Relaxed surfaces of ThCu3 (Cmcm)

Miller indices refer to the conventional cell with roughly a = 4.3 Å, b = 9.7 Å, c = 6.7 Å. A slab's termination, or an adsorbate's site, needn't be the most stable one. Unless it was free, the lattice is the bulk crystal's, which may come from another functional.

A (100) slab (30 Cu and 10 Th atoms), relaxed in r2SCAN:
40
Lattice="6.7105 0 0 0 9.6459 0 0 0 23.9992" pbc="T T F"
Cu 1.678 2.071 7.741
Cu 5.033 7.574 7.741
Th 5.033 0.801 7.933
Cu 3.747 3.605 7.93
Cu 6.319 3.605 7.93
Cu 0.392 6.041 7.93
Cu 2.964 6.041 7.93
Th 1.678 8.845 7.933
Cu 0.417 1.245 9.866
Cu 2.938 1.245 9.866
Cu 5.033 2.795 9.915
Th 1.678 3.994 9.925
Th 5.033 5.651 9.925
Cu 1.678 6.851 9.915
Cu 3.772 8.401 9.866
Cu 6.294 8.401 9.866
Th 5.033 0.83 12
Cu 1.678 1.964 12
Cu 3.769 3.565 12
Cu 6.297 3.565 12
Cu 0.413 6.081 12
Cu 2.942 6.081 12
Cu 5.033 7.682 12
Th 1.678 8.816 12
Cu 0.417 1.245 14.133
Cu 2.938 1.245 14.133
Cu 5.033 2.795 14.084
Th 1.678 3.994 14.074
Th 5.033 5.651 14.074
Cu 1.678 6.851 14.084
Cu 3.772 8.401 14.133
Cu 6.294 8.401 14.133
Th 5.033 0.801 16.067
Cu 3.747 3.605 16.069
Cu 6.319 3.605 16.069
Cu 0.392 6.041 16.069
Cu 2.964 6.041 16.069
Th 1.678 8.845 16.067
Cu 1.678 2.071 16.259
Cu 5.033 7.574 16.259

A (100) slab with F added as an adsorbate (30 Cu, 1 F and 10 Th atoms), relaxed in r2SCAN with the first 24 atoms held:
41
Lattice="6.7105 0 0 0 9.6459 0 0 0 23.9992" pbc="T T F"
Cu 1.678 2.071 6.491
Cu 5.033 7.574 6.491
Th 5.033 0.801 6.683
Cu 3.747 3.605 6.68
Cu 6.319 3.605 6.68
Cu 0.392 6.041 6.68
Cu 2.964 6.041 6.68
Th 1.678 8.845 6.683
Cu 0.417 1.245 8.616
Cu 2.938 1.245 8.616
Cu 3.772 8.401 8.616
Cu 6.294 8.401 8.616
Cu 5.033 2.795 8.665
Th 1.678 3.994 8.675
Th 5.033 5.651 8.675
Cu 1.678 6.851 8.665
Th 5.033 0.83 10.75
Cu 1.678 1.964 10.75
Cu 3.769 3.565 10.75
Cu 6.297 3.565 10.75
Cu 0.413 6.081 10.75
Cu 2.942 6.081 10.75
Cu 5.033 7.682 10.75
Th 1.678 8.816 10.75
Cu 4.953 2.796 12.837
Th 1.754 3.999 12.801
Th 5.157 5.66 12.812
Cu 1.58 6.867 12.834
Cu 6.23 8.518 12.831
Cu 2.892 1.185 12.912
Cu 0.372 1.29 12.901
Cu 3.725 8.318 13.003
Cu 3.079 6.213 14.685
Cu 6.313 3.537 14.766
Th 4.904 0.825 14.916
Cu 3.782 3.765 14.853
Cu 0.56 5.854 14.914
Th 1.578 8.833 14.917
Cu 1.665 2.183 14.952
Cu 5.325 7.515 14.982
F 3.254 9.626 16.367

A (100) slab (30 Cu and 10 Th atoms), relaxed in r2SCAN with the first 24 atoms held:
40
Lattice="6.7105 0 0 0 9.6459 0 0 0 23.9992" pbc="T T F"
Cu 1.678 2.071 6.491
Cu 5.033 7.574 6.491
Th 5.033 0.801 6.683
Cu 3.747 3.605 6.68
Cu 6.319 3.605 6.68
Cu 0.392 6.041 6.68
Cu 2.964 6.041 6.68
Th 1.678 8.845 6.683
Cu 0.417 1.245 8.616
Cu 2.938 1.245 8.616
Cu 3.772 8.401 8.616
Cu 6.294 8.401 8.616
Cu 5.033 2.795 8.665
Th 1.678 3.994 8.675
Th 5.033 5.651 8.675
Cu 1.678 6.851 8.665
Th 5.033 0.83 10.75
Cu 1.678 1.964 10.75
Cu 3.769 3.565 10.75
Cu 6.297 3.565 10.75
Cu 0.413 6.081 10.75
Cu 2.942 6.081 10.75
Cu 5.033 7.682 10.75
Th 1.678 8.816 10.75
Cu 2.872 1.148 12.827
Cu 4.918 2.8 12.847
Th 1.822 3.993 12.845
Th 5.179 5.658 12.846
Cu 1.562 6.85 12.846
Cu 6.227 8.501 12.827
Cu 0.36 1.343 12.947
Cu 3.714 8.307 12.954
Cu 6.427 3.397 14.715
Cu 3.078 6.263 14.71
Th 4.871 0.79 14.814
Th 1.514 8.864 14.814
Cu 3.885 3.827 14.921
Cu 0.537 5.828 14.924
Cu 1.886 2.08 15.022
Cu 5.244 7.573 15.024
